Relaxed surfaces of AlCu4Zn (Amm2)

Miller indices refer to the conventional cell with roughly a = 4.2 Å, b = 7.8 Å, c = 4.4 Å. A slab's termination, or an adsorbate's site, needn't be the most stable one. Unless it was free, the lattice is the bulk crystal's, which may come from another functional.

A (100) slab (4 Al, 16 Cu and 4 Zn atoms), relaxed in r2SCAN with the first 12 atoms held:
24
Lattice="4.4102 0 0 2.2051 3.9266 0 0 0 28.942" pbc="T T F"
Zn 2.766 0 11.299
Cu 5.008 1.315 11.299
Cu 2.803 2.612 11.299
Al 0.014 0 13.414
Cu 2.184 1.323 13.414
Cu 4.389 2.604 13.414
Zn 2.766 0 15.528
Cu 5.008 1.315 15.528
Cu 2.803 2.612 15.528
Al 0.014 0 17.643
Cu 2.184 1.323 17.643
Cu 4.389 2.604 17.643
Zn 2.772 0 6.929
Cu 4.993 1.306 7.098
Cu 2.788 2.621 7.098
Al 0.001 0 9.178
Cu 2.183 1.315 9.183
Cu 4.388 2.612 9.183
Zn 2.779 0 19.758
Cu 5.005 1.304 19.765
Cu 2.8 2.622 19.765
Cu 2.2 1.308 21.858
Cu 4.405 2.619 21.858
Al 0.008 0 21.986

A (001) slab (5 Al, 20 Cu and 5 Zn atoms), relaxed in r2SCAN with the first 12 atoms held:
30
Lattice="4.2291 0 0 0 7.8532 0 0 0 23.5791" pbc="T T F"
Zn 2.115 0 9.857
Cu 2.115 2.612 9.894
Cu 2.115 5.241 9.894
Al 0 0 11.516
Cu 0 2.604 11.48
Cu 0 5.249 11.48
Cu 2.115 1.315 12.099
Zn 2.115 3.927 12.062
Cu 2.115 6.538 12.099
Cu 0 1.323 13.685
Al 0 3.927 13.721
Cu 0 6.531 13.685
Al 0 0 7.127
Cu 0 2.618 7.161
Cu 0 5.235 7.161
Zn 2.115 3.927 7.466
Cu 2.115 1.306 7.654
Cu 2.115 6.547 7.654
Cu 0 1.313 9.294
Al 0 3.927 9.299
Cu 0 6.541 9.294
Zn 2.115 0 14.264
Cu 2.115 2.622 14.3
Cu 2.115 5.231 14.3
Cu 0 2.599 15.906
Cu 0 5.254 15.906
Al 0 0 16.098
Cu 2.115 1.31 16.416
Cu 2.115 6.543 16.416
Zn 2.115 3.927 16.481

A (031) slab (5 Al, 20 Cu and 5 Zn atoms), relaxed in r2SCAN with the first 12 atoms held:
30
Lattice="4.2291 0 0 0 7.6929 0 0 0 23.9908" pbc="T T F"
Cu 0 6.346 10.138
Cu 0 1.203 10.161
Al 0 3.805 10.168
Cu 2.115 1.077 11.586
Cu 2.115 3.635 11.596
Zn 2.115 6.171 11.572
Cu 0 2.445 12.389
Cu 0 4.995 12.412
Al 0 7.597 12.419
Zn 2.115 2.271 13.823
Cu 2.115 4.869 13.837
Cu 2.115 7.428 13.847
Cu 2.115 1.179 7.225
Cu 2.115 3.723 7.245
Zn 2.115 6.239 7.154
Cu 0 2.494 7.841
Al 0 7.66 7.823
Cu 0 5.051 7.866
Zn 2.115 2.393 9.357
Cu 2.115 4.991 9.371
Cu 2.115 7.545 9.395
Cu 0 1.08 14.613
Cu 0 6.23 14.59
Al 0 3.683 14.65
Cu 2.115 3.589 16.142
Cu 2.115 1.039 16.155
Zn 2.115 6.117 16.183
Cu 0 2.361 16.76
Cu 0 4.903 16.777
Al 0 7.525 16.813

A (011) slab (4 Al, 16 Cu and 4 Zn atoms), relaxed in r2SCAN with the first 8 atoms held:
24
Lattice="4.2291 0 0 0 4.5034 0 0 0 28.3505" pbc="T T F"
Cu 2.115 3.65 12.203
Cu 0 2.223 12.295
Zn 2.115 1.354 13.45
Cu 0 4.42 13.59
Cu 2.115 3.598 14.761
Al 0 2.167 14.896
Cu 2.115 1.306 16.048
Cu 0 4.382 16.14
Al 0 2.316 7.209
Cu 2.115 3.707 7.163
Cu 2.115 1.478 8.288
Cu 0 0.048 8.366
Zn 2.115 3.7 9.624
Cu 0 2.249 9.745
Cu 2.115 1.437 10.901
Al 0 0.003 11.034
Zn 2.115 3.528 17.317
Cu 0 2.079 17.444
Cu 2.115 1.291 18.617
Al 0 4.331 18.716
Cu 0 2.063 20.036
Cu 2.115 3.519 19.996
Zn 2.115 1.254 21.171
Cu 0 4.322 21.159
